Relaxed surfaces of Zr8C4O3 (R-3m)

Miller indices refer to the conventional cell with roughly a = 6.6 Å, c = 16.1 Å. A slab's termination, or an adsorbate's site, needn't be the most stable one. Unless it was free, the lattice is the bulk crystal's, which may come from another functional.

A (01-12) slab with C2Zr4O2 beyond the crystal's formula (C10O8Zr20), relaxed in r2SCAN:
38
Lattice="6.567 0 0 0 6.6132 0 0 0 24.4581" pbc="T T F"
C 1.627 1.704 7.496
C 4.94 1.704 7.496
O 1.644 4.989 7.519
O 4.923 4.989 7.519
Zr 0 0.121 7.695
Zr 3.284 0.114 7.688
Zr 0 3.229 7.734
Zr 3.284 3.281 7.676
C 3.284 0.046 9.904
Zr 1.693 1.702 9.885
Zr 4.874 1.702 9.885
C 3.284 3.357 9.895
Zr 1.693 5.007 9.912
Zr 4.874 5.007 9.912
O 0 3.334 9.956
Zr 3.284 3.429 12.146
Zr 3.284 6.581 12.141
O 1.642 1.722 12.229
O 4.925 1.722 12.229
C 1.642 5.029 12.229
C 4.925 5.029 12.229
Zr 0 0.016 12.312
Zr 0 3.477 12.317
O 3.284 0.111 14.502
Zr 1.591 5.051 14.546
Zr 4.976 5.051 14.546
C 0 0.088 14.563
Zr 1.591 1.742 14.573
Zr 4.976 1.742 14.573
C 0 3.399 14.555
Zr 3.284 0.215 16.724
Zr 0 0.164 16.782
Zr 0 3.331 16.77
Zr 3.284 3.324 16.763
O 1.639 5.069 16.939
O 4.928 5.069 16.939
C 1.656 1.741 16.962
C 4.911 1.741 16.962

A (01-12) slab with C4Zr8O2 beyond the crystal's formula (C20O14Zr40), relaxed in r2SCAN:
74
Lattice="6.6132 0 0 0 13.134 0 0 0 24.4581" pbc="T T F"
C 1.714 1.624 7.49
O 5.002 1.58 7.544
C 1.713 4.936 7.529
O 5.018 4.887 7.506
C 1.713 8.201 7.536
O 5.018 8.249 7.513
C 1.716 11.512 7.512
O 5.006 11.547 7.564
Zr 0.133 0.007 7.672
Zr 3.23 0.002 7.703
Zr 0.127 3.306 7.686
Zr 3.297 3.313 7.678
Zr 0.129 9.829 7.699
Zr 3.301 9.819 7.691
Zr 0.14 6.568 7.753
Zr 3.291 6.573 7.76
Zr 1.713 1.686 9.887
Zr 5.01 1.692 9.923
C 0.061 3.268 9.898
C 3.366 3.257 9.891
Zr 1.716 4.838 9.919
Zr 5.029 4.838 9.896
Zr 1.718 8.297 9.931
Zr 5.026 8.292 9.912
C 0.063 9.867 9.907
C 3.369 9.88 9.909
Zr 1.722 11.45 9.906
Zr 5.01 11.441 9.944
O 3.374 13.131 9.887
Zr 3.432 3.287 12.136
Zr 6.59 3.279 12.15
O 1.722 1.642 12.229
C 5.029 1.642 12.229
O 1.709 4.9 12.236
C 5.028 4.921 12.211
O 1.722 8.209 12.229
C 5.029 8.209 12.229
Zr 3.443 9.847 12.184
Zr 0.001 9.861 12.166
O 1.736 11.517 12.222
C 5.03 11.497 12.247
Zr 3.468 0.005 12.308
Zr 0.002 6.571 12.274
Zr 3.443 6.557 12.292
Zr 0.013 13.131 12.322
Zr 5.048 1.592 14.535
Zr 5.048 4.977 14.514
C 0.076 6.538 14.549
Zr 1.726 8.12 14.527
Zr 5.032 8.125 14.547
Zr 1.729 11.58 14.54
C 0.078 0.027 14.567
C 3.384 0.016 14.56
Zr 1.732 1.597 14.571
O 0.071 3.287 14.571
Zr 1.723 4.968 14.552
C 3.382 6.55 14.551
Zr 5.028 11.58 14.562
Zr 0.153 9.845 16.699
Zr 3.305 9.85 16.705
Zr 0.215 3.281 16.755
Zr 3.312 3.276 16.786
Zr 0.143 6.599 16.767
Zr 3.316 6.588 16.759
Zr 0.148 13.105 16.78
Zr 3.318 13.111 16.773
O 5.056 1.703 16.914
C 1.728 4.906 16.946
O 5.052 4.87 16.894
C 1.731 8.217 16.922
O 5.04 8.168 16.945
C 1.732 11.481 16.929
C 1.731 1.66 16.968
O 5.04 11.53 16.952

A (01-12) slab with Zr4O4 beyond the crystal's formula (C16O16Zr36), relaxed in r2SCAN:
68
Lattice="9.3199 0 0 0.0653 9.3196 0 0 0 24.4581" pbc="T T F"
C 2.372 0.021 7.471
C 0.033 2.373 7.48
O 6.996 0.235 7.598
O 4.671 2.15 7.635
O 2.178 4.661 7.63
O 0.282 6.993 7.591
Zr 0.07 0.074 7.689
Zr 4.675 0.07 7.679
Zr 2.269 2.256 7.679
Zr 7.079 2.347 7.721
Zr 0.094 4.674 7.683
Zr 2.392 7.06 7.705
O 2.445 2.43 9.839
C 4.707 0.044 9.878
Zr 6.996 0.03 9.889
Zr 4.773 2.316 9.906
C 7.032 2.388 9.901
Zr 9.327 2.414 9.89
C 0.073 4.708 9.888
Zr 7.132 4.712 9.923
Zr 2.346 4.762 9.9
Zr 0.081 6.992 9.877
C 2.436 7.016 9.877
Zr 4.755 7.104 9.919
Zr 2.471 9.309 9.879
O 7.004 6.959 10.013
Zr 4.761 0.094 12.141
Zr 7.005 2.312 12.137
Zr 0.126 4.754 12.146
Zr 2.354 6.984 12.13
C 7.034 0.042 12.228
O 0.065 2.379 12.229
C 4.725 2.379 12.229
C 2.417 4.716 12.23
O 7.073 4.698 12.208
C 0.098 7.038 12.229
O 4.758 7.038 12.229
Zr 0.005 0.003 12.312
O 2.377 0.06 12.25
Zr 2.445 2.445 12.321
Zr 4.689 4.664 12.317
Zr 7.161 7.093 12.328
O 2.512 7.118 14.445
Zr 2.318 0.045 14.535
Zr 4.76 6.973 14.539
C 0.057 0.05 14.57
Zr 0.123 2.343 14.568
O 7.005 2.327 14.619
C 2.418 2.369 14.557
Zr 4.677 2.442 14.552
Zr 2.454 4.727 14.569
C 4.744 4.713 14.58
Zr 7.044 4.768 14.579
Zr 0.115 7.084 14.581
C 7.08 7.061 14.582
Zr 7.17 9.315 14.558
Zr 2.372 2.41 16.737
Zr 0.036 0.083 16.775
O 7.272 0.097 16.828
Zr 7.182 2.501 16.78
O 4.779 2.607 16.823
Zr 0.061 4.684 16.769
Zr 4.776 4.687 16.779
Zr 7.124 7.017 16.754
O 2.455 4.522 16.86
O 9.233 7.084 16.867
C 0.098 2.384 16.978
C 7.078 4.737 16.987

A (01-12) slab with C2Zr8O4 beyond the crystal's formula (C18O16Zr40), relaxed in r2SCAN:
74
Lattice="6.6132 0 0 0 13.134 0 0 0 24.4581" pbc="T T F"
O 4.983 11.507 7.429
C 1.708 1.621 7.471
O 5.009 1.638 7.465
C 1.713 4.933 7.491
O 4.992 4.919 7.505
C 1.698 8.217 7.466
O 4.99 8.282 7.524
Zr 0.036 0.085 7.68
Zr 0.123 3.294 7.679
Zr 3.275 3.283 7.669
Zr 0.135 6.555 7.696
Zr 3.229 6.567 7.743
Zr 0.028 9.786 7.69
Zr 3.344 9.797 7.687
Zr 3.352 0.059 7.764
Zr 1.702 1.671 9.868
Zr 5.011 1.67 9.906
C 0.049 3.282 9.904
C 3.352 3.285 9.899
Zr 1.702 4.876 9.887
Zr 5.01 4.876 9.909
Zr 1.695 8.266 9.872
Zr 4.998 8.255 9.917
C 3.358 9.842 9.909
C 0.039 9.852 9.901
Zr 1.697 11.453 9.865
Zr 4.993 11.461 9.878
O 3.307 -0.001 10.026
O 3.325 6.566 9.987
Zr 3.426 3.28 12.139
Zr 6.581 3.281 12.133
Zr 3.417 9.861 12.133
Zr 6.578 9.861 12.126
O 1.726 1.646 12.237
C 5.031 1.64 12.226
O 1.722 4.925 12.229
C 5.029 4.925 12.229
O 1.719 8.204 12.221
C 5.026 8.21 12.232
O 1.722 11.492 12.229
C 5.029 11.492 12.229
Zr 0.019 6.57 12.319
Zr 3.477 6.569 12.325
Zr 0.027 13.124 12.325
Zr 3.48 13.124 12.332
O 0.138 9.852 14.433
C 0.086 0.009 14.549
Zr 5.06 1.596 14.541
O 0.12 3.285 14.472
Zr 5.048 4.975 14.55
Zr 1.749 1.585 14.586
Zr 1.743 4.975 14.571
C 0.093 6.566 14.559
C 3.395 6.568 14.554
Zr 1.742 8.179 14.591
Zr 5.047 8.18 14.553
Zr 1.748 11.531 14.593
Zr 5.065 11.524 14.581
C 3.406 13.133 14.557
Zr 0.215 3.283 16.715
Zr 0.092 9.791 16.694
Zr 0.101 0.053 16.771
Zr 3.417 0.064 16.768
Zr 3.309 3.296 16.762
Zr 0.17 6.568 16.79
Zr 3.322 6.557 16.779
Zr 3.409 9.765 16.778
O 5.068 1.568 16.934
C 1.746 1.634 16.993
C 1.731 4.917 16.967
O 5.066 4.932 16.953
C 1.737 8.229 16.987
O 5.049 8.212 16.993
O 5.075 11.478 17.029

A (01-12) slab with C2Zr4 beyond the crystal's formula (C14O9Zr28), relaxed in r2SCAN:
51
Lattice="6.567 0 0 0 6.6132 0 0 0 29.1178" pbc="T T F"
C 1.63 1.724 7.522
C 4.937 1.724 7.522
O 1.64 5.031 7.523
O 4.927 5.031 7.523
Zr 3.284 0.139 7.686
Zr 0 0.155 7.713
Zr 0 3.297 7.722
Zr 3.284 3.314 7.689
C 3.284 0.075 9.897
Zr 1.71 1.725 9.917
Zr 4.857 1.725 9.917
C 3.284 3.376 9.899
Zr 1.717 5.035 9.906
Zr 4.85 5.035 9.906
O 1.656 1.72 12.244
O 4.911 1.72 12.244
Zr 3.284 3.438 12.153
C 1.635 5.041 12.224
C 4.932 5.041 12.224
Zr 3.284 6.599 12.171
Zr 0 0.018 12.286
Zr 0 3.457 12.309
Zr 1.583 5.065 14.526
Zr 4.984 5.065 14.526
C 0 0.092 14.559
O 3.284 0.092 14.559
Zr 1.583 1.732 14.592
Zr 4.984 1.732 14.592
C 0 3.399 14.559
Zr 0 0.166 16.832
Zr 0 3.341 16.808
Zr 3.284 0.198 16.946
C 1.635 1.757 16.894
C 4.932 1.757 16.894
O 1.656 5.078 16.874
O 4.911 5.078 16.874
Zr 3.284 3.359 16.964
C 3.284 0.109 19.221
Zr 1.717 1.763 19.212
Zr 4.85 1.763 19.212
C 3.284 3.421 19.218
Zr 1.71 5.072 19.201
Zr 4.857 5.072 19.201
Zr 0 0.029 21.404
Zr 3.284 0.045 21.432
Zr 0 3.5 21.396
Zr 3.284 3.483 21.429
O 1.64 1.766 21.595
O 4.927 1.766 21.595
C 1.63 5.073 21.596
C 4.937 5.073 21.596

A (01-12) slab with C4Zr8O2 beyond the crystal's formula (C20O14Zr40), relaxed in r2SCAN:
74
Lattice="6.6132 0 0 0 13.134 0 0 0 24.4581" pbc="T T F"
C 1.702 1.614 7.496
C 1.706 4.95 7.517
O 5 4.939 7.501
C 1.709 8.185 7.512
O 4.993 8.211 7.502
C 1.708 11.478 7.482
O 4.996 11.476 7.511
Zr 0.147 13.07 7.623
Zr 0.128 3.334 7.66
Zr 3.267 3.329 7.652
Zr 0.109 6.576 7.703
Zr 3.253 6.569 7.748
Zr 0.108 9.831 7.688
Zr 3.29 9.832 7.675
Zr 3.246 13.083 7.705
Zr 1.708 1.695 9.859
Zr 4.991 1.683 9.936
C 0.049 3.272 9.897
C 3.347 3.285 9.902
Zr 1.705 4.863 9.894
Zr 5.001 4.861 9.907
Zr 1.701 8.265 9.896
Zr 5.01 8.258 9.921
C 3.36 9.847 9.896
C 0.049 9.851 9.904
Zr 1.702 11.448 9.873
Zr 5.008 11.442 9.904
O 3.321 6.569 9.965
O 3.323 13.129 9.958
Zr 6.579 3.281 12.141
Zr 3.425 9.858 12.144
Zr 6.581 9.851 12.146
O 1.723 1.641 12.218
C 5.027 1.645 12.226
Zr 3.427 3.284 12.154
O 1.722 4.925 12.229
C 5.029 4.925 12.229
O 1.721 8.209 12.24
C 5.031 8.206 12.232
O 1.722 11.492 12.229
C 5.029 11.492 12.229
Zr 3.477 -0.001 12.312
Zr 0.017 6.566 12.304
Zr 3.479 6.569 12.318
Zr 0.019 13.127 12.314
Zr 5.048 1.592 14.537
O 0.123 3.281 14.493
Zr 5.067 8.168 14.522
O 0.122 9.855 14.5
C 0.085 0.003 14.562
C 3.396 -0.001 14.554
Zr 1.744 1.586 14.562
Zr 1.74 4.987 14.564
Zr 5.057 4.989 14.551
C 0.098 6.565 14.556
C 3.396 6.578 14.562
Zr 1.737 8.155 14.599
Zr 1.742 11.537 14.586
Zr 5.049 11.543 14.554
Zr 0.192 3.282 16.71
Zr 0.155 0.018 16.783
Zr 3.336 0.02 16.77
Zr 3.336 3.274 16.755
Zr 0.177 6.522 16.806
Zr 3.317 6.517 16.798
Zr 0.199 9.902 16.753
Zr 3.297 9.914 16.835
C 1.736 1.665 16.946
C 1.738 4.901 16.941
O 5.062 11.508 16.947
O 5.065 1.639 16.956
O 5.058 4.912 16.958
C 1.742 8.236 16.962
C 1.737 11.506 16.976

A (01-12) slab with C2Zr8O2 beyond the crystal's formula (C18O14Zr40), relaxed in r2SCAN:
72
Lattice="6.6132 0 0 0 13.134 0 0 0 24.4581" pbc="T T F"
O 5.017 4.936 7.45
C 1.715 1.649 7.465
O 5.009 1.692 7.544
C 1.716 8.207 7.498
O 5.027 8.218 7.503
C 1.721 11.514 7.51
O 5.003 11.527 7.542
Zr 0.153 0.006 7.68
Zr 3.233 0.006 7.726
Zr 0.05 3.238 7.696
Zr 3.37 3.251 7.694
Zr 0.055 6.655 7.749
Zr 3.381 6.657 7.749
Zr 3.294 9.847 7.686
Zr 0.139 9.854 7.692
O 3.357 0.001 9.943
Zr 1.714 1.693 9.879
Zr 5.01 1.681 9.924
C 0.051 3.26 9.904
C 3.373 3.251 9.901
Zr 1.711 4.854 9.887
Zr 5.025 4.858 9.873
Zr 1.72 8.278 9.909
Zr 5.03 8.292 9.91
C 0.07 9.88 9.91
C 3.362 9.889 9.913
Zr 1.723 11.46 9.907
Zr 5.007 11.456 9.943
Zr 3.424 3.295 12.116
Zr 6.585 3.293 12.13
O 1.722 1.642 12.229
C 5.029 1.642 12.229
O 1.707 4.886 12.235
C 5.024 4.925 12.201
O 1.722 8.209 12.229
C 5.029 8.209 12.229
Zr 3.439 9.843 12.176
Zr 0.004 9.859 12.161
O 1.738 11.532 12.223
Zr 0.006 6.574 12.282
Zr 3.441 6.558 12.297
C 5.034 11.492 12.257
Zr 0.021 13.122 12.343
Zr 3.472 13.124 12.328
Zr 5.048 1.602 14.534
O 0.087 3.282 14.515
Zr 5.051 4.962 14.516
C 0.083 6.529 14.545
C 3.374 6.538 14.548
Zr 1.725 8.14 14.549
Zr 5.028 8.126 14.548
C 0.072 0.032 14.558
C 3.394 0.023 14.554
Zr 1.731 1.591 14.579
Zr 1.722 4.958 14.551
Zr 1.733 11.563 14.571
Zr 5.032 11.559 14.585
Zr 0.212 3.278 16.732
Zr 0.063 9.76 16.709
Zr 3.39 9.763 16.709
Zr 0.074 0.032 16.764
Zr 3.395 0.045 16.762
Zr 3.292 3.278 16.778
Zr 0.151 6.571 16.772
Zr 3.306 6.564 16.766
O 5.049 1.591 16.914
C 1.724 4.903 16.948
O 5.055 4.891 16.916
C 1.73 1.635 16.993
C 1.728 8.21 16.96
O 5.03 8.2 16.955
O 5.041 11.482 17.008
